Relaxed structures from a DFT study of an adlayer of MoCp on Mo(111)

They can include metastable forms and reference structures, such as a clean host or a free molecule. Learned potentials proposed many of the starting structures, and made any amorphous part.

A slab (C25H25Mo89), relaxed in rev-vdW-DF2 with the first 42 atoms held:
139
Lattice="11.7814 0 0 -5.8907 10.203 0 0 0 30" pbc="T T F"
Mo 9.257 0.486 6
Mo 1.683 1.943 6
Mo 5.891 3.401 6
Mo -1.683 4.859 6
Mo 2.525 6.316 6
Mo 6.732 7.774 6
Mo -0.841 9.231 6
Mo 6.732 0.972 6.909
Mo -0.841 2.429 6.909
Mo 3.366 3.887 6.909
Mo 7.574 5.344 6.909
Mo 0 6.802 6.909
Mo 4.208 8.26 6.909
Mo -3.366 9.717 6.909
Mo 0 0 7.818
Mo 4.208 1.458 7.818
Mo 8.415 2.915 7.818
Mo 0.842 4.373 7.818
Mo 5.049 5.83 7.818
Mo -2.525 7.288 7.818
Mo 1.683 8.745 7.818
Mo 9.257 0.486 8.727
Mo 1.683 1.943 8.727
Mo 5.891 3.401 8.727
Mo -1.683 4.859 8.727
Mo 2.525 6.316 8.727
Mo 6.732 7.774 8.727
Mo -0.841 9.231 8.727
Mo 6.732 0.972 9.636
Mo -0.841 2.429 9.636
Mo 3.366 3.887 9.636
Mo 7.574 5.344 9.636
Mo 0 6.802 9.636
Mo 4.208 8.26 9.636
Mo -3.366 9.717 9.636
Mo 0 0 10.545
Mo 4.208 1.458 10.545
Mo 8.415 2.915 10.545
Mo 0.842 4.373 10.545
Mo 5.049 5.83 10.545
Mo -2.525 7.288 10.545
Mo 1.683 8.745 10.545
Mo 9.254 0.49 11.482
Mo 1.685 1.951 11.487
Mo 5.892 3.397 11.465
Mo -1.682 4.852 11.466
Mo 2.52 6.315 11.463
Mo 6.739 7.772 11.459
Mo -0.848 9.226 11.456
Mo 6.723 0.97 12.383
Mo -0.837 2.418 12.377
Mo 3.36 3.889 12.389
Mo 7.574 5.318 12.376
Mo 0.013 6.794 12.382
Mo 4.205 8.269 12.379
Mo -3.376 9.721 12.376
Mo 11.777 0.002 13.242
Mo 4.201 1.456 13.284
Mo 8.405 2.894 13.304
Mo 0.848 4.385 13.303
Mo 5.056 5.838 13.273
Mo -2.517 7.268 13.304
Mo 1.671 8.753 13.274
Mo 5.864 3.403 14.191
Mo -1.679 4.834 14.171
Mo 2.566 6.335 14.206
Mo 6.732 7.739 14.151
Mo -0.847 9.224 14.175
Mo 9.241 0.496 14.28
Mo 1.675 1.976 14.28
Mo -3.399 9.702 15.024
Mo 6.673 0.972 15.108
Mo -0.828 2.393 15.106
Mo 3.377 3.916 15.104
Mo 7.576 5.292 15.108
Mo 0.039 6.807 15.121
Mo 4.222 8.301 15.067
Mo 5.944 10.083 15.849
Mo 4.237 1.456 15.896
Mo 8.28 2.942 15.909
Mo 0.921 4.528 15.898
Mo -2.567 7.238 15.915
Mo 1.6 8.727 15.909
Mo 5.086 5.858 15.958
Mo -1.626 4.662 16.749
Mo 6.769 7.832 16.742
Mo -1.066 9.254 16.792
Mo 5.835 3.431 16.863
Mo 2.57 6.501 16.865
H -0.53 1.761 17.109
C -0.908 2.723 17.577
H 4.794 9.944 17.821
H 1.071 3.704 18.046
H 4.904 6.039 18.041
H 1.305 9.06 18.011
H -3.819 9.654 18.002
H 3.652 1.545 18.128
H 8.74 2.169 18.078
C 9.561 2.907 18.146
C -0.034 3.737 18.12
C 3.984 0.507 18.306
C 5.3 5.037 18.307
H 0.035 6.68 18.261
C 1.78 8.081 18.276
C -2.788 9.592 18.326
C 5.735 9.732 18.372
H 7.507 5.341 18.483
H 3.369 3.943 18.626
C 1.062 6.861 18.551
H 5.466 7.508 18.628
C 4.446 3.969 18.739
C 6.643 4.712 18.68
C 5.224 0.074 18.91
C 3.057 7.97 18.887
C 6.064 8.392 18.866
C -2.105 8.481 18.879
H 3.784 8.765 18.949
H 6.119 0.668 19.052
C -2.12 3.995 19.082
C -0.807 4.49 19.073
H -2.523 7.491 19.05
H 0.299 1.517 19.312
C 6.609 3.431 19.289
C 1.94 6.003 19.258
C -0.826 8.931 19.29
C 0.367 0.434 19.35
C 5.259 3.01 19.359
C 3.154 6.699 19.478
H 7.442 2.875 19.707
H 8.881 4.379 19.728
H 1.715 5.016 19.65
H -0.459 5.291 19.714
H -0.09 8.341 19.819
H 4.906 2.122 19.864
H 4.002 6.322 20.042
C 6.744 8.533 20.096
C -4.909 9.904 20.374
H 7.109 7.711 20.711
H 1.501 0.129 21.231

A slab (C25H25Mo89), relaxed in rev-vdW-DF2 with the first 42 atoms held:
139
Lattice="11.7814 0 0 -5.8907 10.203 0 0 0 30" pbc="T T F"
Mo 9.257 0.486 6
Mo 1.683 1.943 6
Mo 5.891 3.401 6
Mo -1.683 4.859 6
Mo 2.525 6.316 6
Mo 6.732 7.774 6
Mo -0.841 9.231 6
Mo 6.732 0.972 6.909
Mo -0.841 2.429 6.909
Mo 3.366 3.887 6.909
Mo 7.574 5.344 6.909
Mo 0 6.802 6.909
Mo 4.208 8.26 6.909
Mo -3.366 9.717 6.909
Mo 0 0 7.818
Mo 4.208 1.458 7.818
Mo 8.415 2.915 7.818
Mo 0.842 4.373 7.818
Mo 5.049 5.83 7.818
Mo -2.525 7.288 7.818
Mo 1.683 8.745 7.818
Mo 9.257 0.486 8.727
Mo 1.683 1.943 8.727
Mo 5.891 3.401 8.727
Mo -1.683 4.859 8.727
Mo 2.525 6.316 8.727
Mo 6.732 7.774 8.727
Mo -0.841 9.231 8.727
Mo 6.732 0.972 9.636
Mo -0.841 2.429 9.636
Mo 3.366 3.887 9.636
Mo 7.574 5.344 9.636
Mo 0 6.802 9.636
Mo 4.208 8.26 9.636
Mo -3.366 9.717 9.636
Mo 0 0 10.545
Mo 4.208 1.458 10.545
Mo 8.415 2.915 10.545
Mo 0.842 4.373 10.545
Mo 5.049 5.83 10.545
Mo -2.525 7.288 10.545
Mo 1.683 8.745 10.545
Mo 9.255 0.479 11.482
Mo 1.684 1.944 11.459
Mo 5.891 3.402 11.482
Mo -1.683 4.861 11.468
Mo 2.523 6.317 11.467
Mo 6.736 7.773 11.454
Mo -0.834 9.237 11.47
Mo 6.739 0.968 12.396
Mo -0.862 2.426 12.379
Mo 3.366 3.881 12.377
Mo 7.574 5.347 12.388
Mo 0.005 6.804 12.387
Mo 4.205 8.246 12.384
Mo -3.363 9.705 12.384
Mo 4.191 1.448 13.283
Mo 8.42 2.929 13.256
Mo 0.824 4.385 13.297
Mo 5.063 5.841 13.278
Mo -2.509 7.299 13.305
Mo 1.693 8.726 13.304
Mo 5.895 10.174 13.271
Mo 1.644 1.943 14.14
Mo -1.685 4.907 14.21
Mo 2.509 6.29 14.19
Mo 6.749 7.777 14.194
Mo -0.823 9.206 14.217
Mo 9.263 0.449 14.267
Mo 5.865 3.41 14.26
Mo 6.747 0.986 15.014
Mo -0.876 2.422 15.029
Mo 3.35 3.883 15.045
Mo 7.61 5.339 15.082
Mo 4.21 8.226 15.112
Mo -3.362 9.736 15.124
Mo 0.006 6.825 15.179
Mo 4.1 1.474 15.831
Mo 8.429 2.961 15.782
Mo 0.817 4.322 15.918
Mo 5.044 5.889 15.871
Mo 1.691 8.606 15.933
Mo -5.84 10.175 15.944
Mo -2.523 7.32 16.049
Mo 1.61 1.948 16.718
Mo 6.771 7.74 16.742
Mo -0.577 9.545 16.846
Mo -1.713 4.653 16.853
Mo 2.598 6.11 16.853
H 7.881 1.018 17.503
H 9.829 1.752 17.848
H -5.439 9.572 17.937
C 7.026 0.526 17.971
H 5.32 5.547 18.148
H -2.418 6.881 18.073
H 5.528 2.18 18.216
C 9.884 2.772 18.223
H 2.716 0.716 18.311
H 3.581 3.514 18.284
H 7.145 5.491 18.277
C 0.488 0.401 18.402
C 5.791 1.13 18.357
C 4.251 5.649 18.36
C -3.409 7.354 18.365
H 1.995 8.7 18.379
C 1.132 9.371 18.419
H 0.319 3.008 18.476
C -0.67 3.458 18.511
C 3.361 4.552 18.526
H 7.755 3.323 18.692
C 8.812 3.589 18.687
C 7.228 6.503 18.662
C 1.76 1.002 18.786
C 3.592 6.832 18.854
H 4.041 7.819 18.924
C 2.149 5.047 19.049
C 5.072 0.172 19.128
C -0.1 9.151 19.135
C -1.001 4.682 19.168
C -2.4 4.744 19.289
C 2.286 6.448 19.256
H 1.319 4.431 19.354
C -3.391 8.334 19.416
C 11.393 0.591 19.521
H -2.66 9.115 19.505
H 10.374 0.21 19.591
H -0.321 5.433 19.554
H -0.404 8.235 19.636
H 4.155 0.394 19.662
H 1.533 7.093 19.698
H -2.94 5.52 19.813
C 6.597 7.007 19.825
C 1.6 1.582 20.063
H 5.717 6.586 20.304
C -4.459 8.124 20.284
C 0.282 1.323 20.504
H 2.358 2.148 20.605
H -4.718 8.752 21.134
H -0.151 1.672 21.441

A slab (C25H25Mo89), relaxed in rev-vdW-DF2 with the first 42 atoms held:
139
Lattice="11.7814 0 0 -5.8907 10.203 0 0 0 30" pbc="T T F"
Mo 9.257 0.486 6
Mo 1.683 1.943 6
Mo 5.891 3.401 6
Mo -1.683 4.859 6
Mo 2.525 6.316 6
Mo 6.732 7.774 6
Mo -0.841 9.231 6
Mo 6.732 0.972 6.909
Mo -0.841 2.429 6.909
Mo 3.366 3.887 6.909
Mo 7.574 5.344 6.909
Mo 0 6.802 6.909
Mo 4.208 8.26 6.909
Mo -3.366 9.717 6.909
Mo 0 0 7.818
Mo 4.208 1.458 7.818
Mo 8.415 2.915 7.818
Mo 0.842 4.373 7.818
Mo 5.049 5.83 7.818
Mo -2.525 7.288 7.818
Mo 1.683 8.745 7.818
Mo 9.257 0.486 8.727
Mo 1.683 1.943 8.727
Mo 5.891 3.401 8.727
Mo -1.683 4.859 8.727
Mo 2.525 6.316 8.727
Mo 6.732 7.774 8.727
Mo -0.841 9.231 8.727
Mo 6.732 0.972 9.636
Mo -0.841 2.429 9.636
Mo 3.366 3.887 9.636
Mo 7.574 5.344 9.636
Mo 0 6.802 9.636
Mo 4.208 8.26 9.636
Mo -3.366 9.717 9.636
Mo 0 0 10.545
Mo 4.208 1.458 10.545
Mo 8.415 2.915 10.545
Mo 0.842 4.373 10.545
Mo 5.049 5.83 10.545
Mo -2.525 7.288 10.545
Mo 1.683 8.745 10.545
Mo 9.252 0.479 11.46
Mo 1.69 1.945 11.483
Mo 5.896 3.396 11.465
Mo -1.686 4.855 11.46
Mo 2.52 6.322 11.452
Mo 6.743 7.77 11.48
Mo -0.849 9.234 11.469
Mo 6.713 0.974 12.388
Mo -0.832 2.423 12.387
Mo 3.383 3.884 12.38
Mo 7.583 5.329 12.388
Mo -0.01 6.789 12.383
Mo 4.214 8.256 12.376
Mo -3.38 9.71 12.393
Mo 11.771 0.001 13.247
Mo 4.21 1.47 13.307
Mo 8.42 2.897 13.296
Mo 0.852 4.382 13.26
Mo 5.058 5.824 13.257
Mo -2.52 7.251 13.296
Mo 1.654 8.74 13.306
Mo 9.216 0.504 14.179
Mo 5.917 3.413 14.219
Mo -1.693 4.81 14.214
Mo 2.542 6.328 14.164
Mo -0.874 9.213 14.197
Mo 1.69 1.961 14.271
Mo 6.762 7.723 14.26
Mo 4.212 8.269 15.005
Mo -3.393 9.704 15.022
Mo 6.685 0.969 15.13
Mo -0.827 2.384 15.077
Mo 3.411 3.921 15.084
Mo 7.591 5.302 15.132
Mo -0.027 6.779 15.117
Mo 5.829 10.191 15.758
Mo 4.245 1.488 15.882
Mo 0.884 4.475 15.852
Mo 5.011 5.811 15.925
Mo -2.464 7.148 15.924
Mo 1.631 8.729 15.927
Mo 8.427 2.891 16.009
Mo 2.631 6.402 16.744
Mo 9.329 0.313 16.797
Mo -1.174 9.235 16.825
Mo 5.92 3.363 16.855
Mo -1.493 4.718 16.895
H -4.204 9.424 17.541
H 5.375 8.343 17.671
H 1.354 4.006 17.914
H 5.388 5.514 17.89
C -3.216 9.345 18.003
H 8.579 2.578 18.067
C 4.656 9.05 18.08
H 6.531 0.891 18.219
C 0.325 4.284 18.228
H -3.008 7.115 18.228
C 7.524 2.879 18.296
H 3.095 4.351 18.302
C -2.561 8.117 18.331
C 3.244 8.796 18.284
H 3.192 1.277 18.403
H -0.555 2.272 18.44
C 4.517 6.056 18.373
H 2.744 7.816 18.384
C 3.481 0.225 18.461
H 0.399 6.509 18.503
C 6.494 1.916 18.555
C 10.846 0.109 18.658
C -0.634 3.322 18.651
C 3.305 5.334 18.727
C -0.126 5.573 18.668
H 0.067 0.523 18.759
C 7.096 4.124 18.88
H 7.654 5.055 18.864
C 2.719 9.9 19.02
C -1.381 8.457 19.087
C 9.642 0.639 19.217
C -1.311 9.857 19.182
C 5.454 2.573 19.259
C -1.661 4.004 19.333
C -1.365 5.387 19.327
H 1.715 9.948 19.425
C 5.857 3.898 19.505
C 4.865 6.829 19.53
H 4.531 2.152 19.637
H -0.683 7.784 19.566
H 5.333 0.185 19.748
H 5.77 7.422 19.651
H 9.553 1.556 19.787
H 9.26 3.572 19.829
H -1.969 6.141 19.82
C 2.895 5.78 20.012
H 5.289 4.617 20.084
H 1.998 5.455 20.537
C 3.865 6.68 20.497
H 3.831 7.198 21.455

A slab (C35H35Mo91), relaxed in rev-vdW-DF2 with the first 42 atoms held:
161
Lattice="11.7814 0 0 -5.8907 10.203 0 0 0 30" pbc="T T F"
Mo 9.257 0.486 6
Mo 1.683 1.943 6
Mo 5.891 3.401 6
Mo -1.683 4.859 6
Mo 2.525 6.316 6
Mo 6.732 7.774 6
Mo -0.841 9.231 6
Mo 6.732 0.972 6.909
Mo -0.841 2.429 6.909
Mo 3.366 3.887 6.909
Mo 7.574 5.344 6.909
Mo 0 6.802 6.909
Mo 4.208 8.26 6.909
Mo -3.366 9.717 6.909
Mo 0 0 7.818
Mo 4.208 1.458 7.818
Mo 8.415 2.915 7.818
Mo 0.842 4.373 7.818
Mo 5.049 5.83 7.818
Mo -2.525 7.288 7.818
Mo 1.683 8.745 7.818
Mo 9.257 0.486 8.727
Mo 1.683 1.943 8.727
Mo 5.891 3.401 8.727
Mo -1.683 4.859 8.727
Mo 2.525 6.316 8.727
Mo 6.732 7.774 8.727
Mo -0.841 9.231 8.727
Mo 6.732 0.972 9.636
Mo -0.841 2.429 9.636
Mo 3.366 3.887 9.636
Mo 7.574 5.344 9.636
Mo 0 6.802 9.636
Mo 4.208 8.26 9.636
Mo -3.366 9.717 9.636
Mo 0 0 10.545
Mo 4.208 1.458 10.545
Mo 8.415 2.915 10.545
Mo 0.842 4.373 10.545
Mo 5.049 5.83 10.545
Mo -2.525 7.288 10.545
Mo 1.683 8.745 10.545
Mo 9.253 0.478 11.47
Mo 1.675 1.947 11.462
Mo 5.89 3.408 11.458
Mo -1.682 4.864 11.47
Mo 2.524 6.321 11.466
Mo 6.739 7.768 11.476
Mo -0.833 9.221 11.471
Mo 6.74 0.981 12.373
Mo -0.849 2.425 12.382
Mo 3.366 3.885 12.379
Mo 7.572 5.34 12.386
Mo 0.007 6.789 12.387
Mo 4.206 8.255 12.388
Mo -3.374 9.702 12.374
Mo 4.205 1.461 13.228
Mo 8.416 2.914 13.259
Mo 0.836 4.368 13.286
Mo 5.06 5.832 13.286
Mo -2.52 7.274 13.305
Mo 1.701 8.746 13.313
Mo 5.885 10.196 13.271
Mo 9.272 0.503 14.223
Mo 1.66 1.918 14.179
Mo 5.886 3.42 14.22
Mo -1.699 4.852 14.214
Mo 2.536 6.315 14.211
Mo 6.719 7.768 14.211
Mo -0.851 9.246 14.151
Mo 6.718 0.975 15.065
Mo -0.877 2.428 15.118
Mo 3.34 3.891 15.075
Mo 7.572 5.341 15.146
Mo 0.003 6.816 15.11
Mo 4.24 8.275 15.145
Mo -3.385 9.686 15.054
Mo 4.18 1.485 15.92
Mo 0.817 4.362 15.943
Mo -2.522 7.316 15.945
Mo 1.674 8.747 15.946
Mo 8.376 2.936 15.966
Mo 5.058 5.834 16.032
Mo 5.882 10.186 16.041
Mo 1.715 1.833 16.721
Mo 2.573 6.317 16.742
Mo 5.804 3.236 16.802
Mo -0.793 9.239 16.767
Mo 9.231 0.481 16.851
Mo -1.57 4.893 16.882
Mo 6.852 7.708 16.874
H 8.502 3.406 17.818
H 7.521 0.473 17.913
C 3.542 0.802 17.959
H 5.154 5.16 17.97
H 5.989 9.659 17.987
H -2.213 9.884 17.999
C 7.571 2.745 18.09
H 2.809 4.039 18.116
C 10.966 0.078 18.334
H 0.888 3.604 18.257
C 4.228 5.742 18.315
H -0.804 7.947 18.291
H 3.772 8.454 18.297
C 4.593 1.748 18.421
C -0.038 4.172 18.421
H -3.58 8.604 18.375
C 7.847 1.376 18.548
H 7.813 5.981 18.463
H 0.662 6.304 18.452
H 5.59 1.326 18.57
C 3.015 4.983 18.61
C -0.126 5.587 18.607
C 2.344 1.114 18.738
H 10.209 2.576 18.838
C -1.29 3.617 18.83
C 4.023 9.379 18.807
H 1.566 0.372 18.887
C -0.321 8.755 18.945
C -1.404 5.891 19.132
H 1.753 7.856 19.051
C -4.29 8.11 19.081
C 6.969 3.427 19.221
C 7.492 6.681 19.238
H 6.742 4.488 19.256
C -2.087 4.673 19.305
C -0.529 0.92 19.488
H 0.185 1.731 19.517
C 3.995 2.501 19.502
C 4.452 6.571 19.477
H -1.773 6.854 19.466
H 5.226 7.315 19.58
C 0.886 8.24 19.587
C 2.688 2.111 19.699
H 8.732 4.556 19.774
C 7.415 1.293 19.886
C 2.579 5.354 19.901
H -2.193 9.534 20.013
H 4.492 3.284 20.065
C -1.18 9.154 20.075
C 3.763 9.666 20.15
C 6.905 2.541 20.296
H 2.012 2.522 20.448
H 1.694 4.976 20.41
C 3.465 6.312 20.422
C -4.582 8.667 20.375
H 7.326 0.374 20.456
C 10.453 0.552 20.553
C 7.184 6.394 20.573
H -4.637 9.718 20.635
H 3.073 9.125 20.784
H 7.078 5.411 21.028
C 0.763 8.341 20.952
H 6.477 2.751 21.276
C 7.018 7.62 21.267
C -0.521 8.922 21.252
H 3.376 6.808 21.387
H 10.429 1.036 21.529
H 1.504 8.055 21.697
H -0.904 9.134 22.25
H 6.755 7.722 22.319

A slab (C35H35Mo91), relaxed in rev-vdW-DF2 with the first 42 atoms held:
161
Lattice="11.7814 0 0 -5.8907 10.203 0 0 0 30" pbc="T T F"
Mo 9.257 0.486 6
Mo 1.683 1.943 6
Mo 5.891 3.401 6
Mo -1.683 4.859 6
Mo 2.525 6.316 6
Mo 6.732 7.774 6
Mo -0.841 9.231 6
Mo 6.732 0.972 6.909
Mo -0.841 2.429 6.909
Mo 3.366 3.887 6.909
Mo 7.574 5.344 6.909
Mo 0 6.802 6.909
Mo 4.208 8.26 6.909
Mo -3.366 9.717 6.909
Mo 0 0 7.818
Mo 4.208 1.458 7.818
Mo 8.415 2.915 7.818
Mo 0.842 4.373 7.818
Mo 5.049 5.83 7.818
Mo -2.525 7.288 7.818
Mo 1.683 8.745 7.818
Mo 9.257 0.486 8.727
Mo 1.683 1.943 8.727
Mo 5.891 3.401 8.727
Mo -1.683 4.859 8.727
Mo 2.525 6.316 8.727
Mo 6.732 7.774 8.727
Mo -0.841 9.231 8.727
Mo 6.732 0.972 9.636
Mo -0.841 2.429 9.636
Mo 3.366 3.887 9.636
Mo 7.574 5.344 9.636
Mo 0 6.802 9.636
Mo 4.208 8.26 9.636
Mo -3.366 9.717 9.636
Mo 0 0 10.545
Mo 4.208 1.458 10.545
Mo 8.415 2.915 10.545
Mo 0.842 4.373 10.545
Mo 5.049 5.83 10.545
Mo -2.525 7.288 10.545
Mo 1.683 8.745 10.545
Mo 9.264 0.484 11.472
Mo 1.685 1.936 11.477
Mo 5.892 3.396 11.473
Mo -1.69 4.856 11.471
Mo 2.534 6.318 11.47
Mo 6.735 7.77 11.479
Mo -0.842 9.234 11.475
Mo 6.735 0.973 12.387
Mo -0.85 2.422 12.389
Mo 3.365 3.878 12.373
Mo 7.579 5.336 12.386
Mo -0.007 6.791 12.374
Mo 4.207 8.263 12.386
Mo -3.363 9.715 12.378
Mo 0.848 4.363 13.246
Mo 0.011 0 13.31
Mo 4.201 1.453 13.31
Mo 8.42 2.911 13.308
Mo 5.048 5.821 13.291
Mo -2.515 7.281 13.298
Mo 1.676 8.739 13.282
Mo 9.243 0.487 14.203
Mo 1.67 1.948 14.194
Mo 5.889 3.403 14.177
Mo -1.673 4.839 14.216
Mo 2.504 6.311 14.159
Mo 6.736 7.783 14.173
Mo -0.829 9.234 14.171
Mo 6.715 0.976 15.116
Mo -0.839 2.421 15.123
Mo 3.35 3.872 15.109
Mo 7.591 5.336 15.114
Mo 0.018 6.785 15.103
Mo 4.207 8.245 15.079
Mo -3.359 9.719 15.11
Mo 0.904 4.364 15.946
Mo 5.016 5.865 15.897
Mo -2.522 7.305 15.908
Mo 4.147 1.443 15.969
Mo 8.399 2.926 16.004
Mo 1.63 8.698 15.985
Mo -5.838 10.191 15.993
Mo 9.25 0.384 16.768
Mo 5.835 3.452 16.766
Mo -1.574 4.86 16.835
Mo 2.556 6.256 16.82
Mo 6.811 7.732 16.8
Mo -0.876 9.208 16.78
Mo 1.645 1.816 16.877
H 4.318 7.951 17.727
H 1.217 4.035 17.953
C 0.137 4.332 18.134
C 3.894 8.856 18.143
H 8.336 2.481 18.177
H 5.956 6.553 18.228
H -0.85 2.344 18.255
C 7.312 2.869 18.333
H -3.128 7.072 18.33
H -1.07 7.754 18.341
H 1.659 8.454 18.266
C 2.507 9.161 18.314
H 6.077 0.98 18.379
H -2.62 9.927 18.401
C 6.155 2.045 18.534
C -0.886 3.395 18.494
H 3.869 6.347 18.552
C 4.656 9.949 18.612
C 6.958 4.205 18.695
H 7.621 5.06 18.701
C -0.204 5.595 18.706
H 0.443 6.463 18.693
H 5.738 9.98 18.702
H 2.6 1.755 18.911
C 5.108 2.883 18.971
C 6.475 7.256 18.959
C -0.843 8.662 18.951
C -1.737 9.793 19.03
C 8.338 0.17 19.067
H 2.911 3.98 19.147
C 5.599 4.209 19.066
C 2.921 6.218 19.14
C -3.868 7.321 19.101
C 9.64 0.664 19.227
C 1.549 1.546 19.235
H 4.127 2.549 19.268
C -1.844 4.093 19.255
C -1.422 5.437 19.382
H 7.452 0.563 19.54
H 5.051 5.05 19.465
H -4.173 9.508 19.54
C 2.782 4.891 19.717
H 9.927 1.527 19.817
H 9.074 3.676 19.758
C 1.373 0.255 19.917
H -1.933 6.189 19.961
H 0.975 3.574 20.108
C 0.972 2.504 20.196
C -0.132 8.585 20.178
C 4.367 0.194 20.284
C 2.745 7.12 20.288
C 5.93 7.349 20.276
H 2.851 8.196 20.294
H 0.602 7.831 20.445
H 4.878 7.306 20.536
C -3.579 7.529 20.451
H 3.813 1.031 20.699
H -2.601 7.735 20.883
C -0.538 9.661 20.975
C 0.688 0.434 21.093
C 2.493 4.988 21.058
C 6.982 7.503 21.169
C 0.443 1.835 21.266
C 2.47 6.376 21.408
H 2.309 4.158 21.738
H -5.522 9.847 21.766
H -0.149 9.9 21.965
H -0.07 2.3 22.109
H 6.884 7.644 22.244
H 2.272 6.777 22.402

A slab (C35H35Mo91), relaxed in rev-vdW-DF2 with the first 42 atoms held:
161
Lattice="11.7814 0 0 -5.8907 10.203 0 0 0 30" pbc="T T F"
Mo 9.257 0.486 6
Mo 1.683 1.943 6
Mo 5.891 3.401 6
Mo -1.683 4.859 6
Mo 2.525 6.316 6
Mo 6.732 7.774 6
Mo -0.841 9.231 6
Mo 6.732 0.972 6.909
Mo -0.841 2.429 6.909
Mo 3.366 3.887 6.909
Mo 7.574 5.344 6.909
Mo 0 6.802 6.909
Mo 4.208 8.26 6.909
Mo -3.366 9.717 6.909
Mo 0 0 7.818
Mo 4.208 1.458 7.818
Mo 8.415 2.915 7.818
Mo 0.842 4.373 7.818
Mo 5.049 5.83 7.818
Mo -2.525 7.288 7.818
Mo 1.683 8.745 7.818
Mo 9.257 0.486 8.727
Mo 1.683 1.943 8.727
Mo 5.891 3.401 8.727
Mo -1.683 4.859 8.727
Mo 2.525 6.316 8.727
Mo 6.732 7.774 8.727
Mo -0.841 9.231 8.727
Mo 6.732 0.972 9.636
Mo -0.841 2.429 9.636
Mo 3.366 3.887 9.636
Mo 7.574 5.344 9.636
Mo 0 6.802 9.636
Mo 4.208 8.26 9.636
Mo -3.366 9.717 9.636
Mo 0 0 10.545
Mo 4.208 1.458 10.545
Mo 8.415 2.915 10.545
Mo 0.842 4.373 10.545
Mo 5.049 5.83 10.545
Mo -2.525 7.288 10.545
Mo 1.683 8.745 10.545
Mo 9.263 0.488 11.471
Mo 1.686 1.932 11.467
Mo 5.886 3.4 11.469
Mo -1.686 4.862 11.463
Mo 2.537 6.315 11.468
Mo 6.736 7.774 11.475
Mo -0.843 9.232 11.475
Mo 6.72 0.961 12.393
Mo -0.842 2.424 12.368
Mo 3.377 3.869 12.376
Mo 7.566 5.333 12.387
Mo -0.009 6.813 12.376
Mo 4.21 8.261 12.376
Mo -3.355 9.713 12.397
Mo 0.847 4.369 13.236
Mo 0.006 0.005 13.3
Mo 4.221 1.45 13.31
Mo 8.404 2.903 13.273
Mo 5.051 5.817 13.303
Mo -2.519 7.295 13.3
Mo 1.689 8.753 13.262
Mo 2.507 6.315 14.145
Mo 9.234 0.497 14.182
Mo 1.694 1.957 14.19
Mo 5.886 3.36 14.24
Mo -1.699 4.85 14.159
Mo 6.736 7.779 14.189
Mo -0.842 9.245 14.27
Mo -0.879 2.437 15.07
Mo 3.348 3.868 15.111
Mo 7.567 5.345 15.092
Mo 0.004 6.792 15.079
Mo 4.212 8.267 15.095
Mo -3.337 9.726 15.144
Mo 6.727 0.954 15.175
Mo 11.742 0.034 15.899
Mo 5.027 5.8 15.905
Mo 1.748 8.741 15.945
Mo 8.391 2.91 16.026
Mo 0.842 4.391 15.951
Mo -2.541 7.267 15.969
Mo 4.147 1.462 16.105
Mo -1.614 4.847 16.69
Mo 2.585 6.234 16.737
Mo 9.377 0.482 16.849
Mo 1.595 2.027 16.75
Mo 5.904 3.427 16.789
Mo 6.725 7.788 16.807
Mo -0.652 9.044 16.918
H 2.126 8.121 17.945
H 3.936 0.695 18.023
H 8.441 2.395 18.004
H 1.359 0.236 18.091
H 4 6.748 18.093
H 0.385 2.603 18.239
C 0.395 3.737 18.227
H -2.682 6.498 18.204
C 1.048 8.333 18.195
H 10.924 1.066 18.323
C 7.577 3.109 18.329
H 0.024 6.344 18.268
C 3.195 1.475 18.433
H -1.8 3.435 18.41
C -3.644 7.009 18.38
H 6.027 1.483 18.506
C 0.01 7.397 18.515
H 6.662 5.334 18.573
C 6.875 6.383 18.642
H -3.005 9.134 18.649
C 1.858 0.977 18.735
C -0.974 4.124 18.667
H 4.88 4.314 18.675
C -3.784 8.392 18.705
H 3.99 8.818 18.677
C 3.42 6.035 18.783
C 0.73 9.57 18.828
H 7.305 0.198 18.891
C 10.079 0.833 19.016
C 6.569 2.28 19.003
C 6.673 8.599 19.15
C 6.011 7.366 19.16
H 2.311 4.072 19.325
C 1.245 4.228 19.297
H 8.714 4.811 19.262
C 4.289 4.989 19.299
C -0.925 8.075 19.321
C 3.784 9.681 19.309
C 8.037 3.991 19.403
C -0.515 9.423 19.474
H 6.222 9.506 19.519
H 5.038 7.226 19.604
C 3.6 2.09 19.674
H 4.534 2.585 19.824
H -1.793 7.633 19.792
C -0.869 4.753 19.926
C 2.866 6.658 19.983
H 2.155 7.47 19.993
H -1.045 10.185 20.044
C 1.515 1.286 20.056
C 9.883 1.59 20.222
C 6.535 2.6 20.35
C 0.479 4.825 20.289
H 10.136 2.627 20.377
H 0.558 1.094 20.539
H -1.691 5.109 20.544
C 2.611 1.956 20.636
C 7.429 3.68 20.588
C 3.31 9.658 20.626
C 4.235 4.968 20.672
H 5.936 2.104 21.111
C 3.351 6.013 21.094
C 9.34 0.749 21.181
H 0.858 5.277 21.2
H 2.938 8.797 21.168
H 4.747 4.273 21.333
H 7.578 4.188 21.54
H 2.642 2.374 21.642
H 3.088 6.235 22.129
H 9.045 1.042 22.188
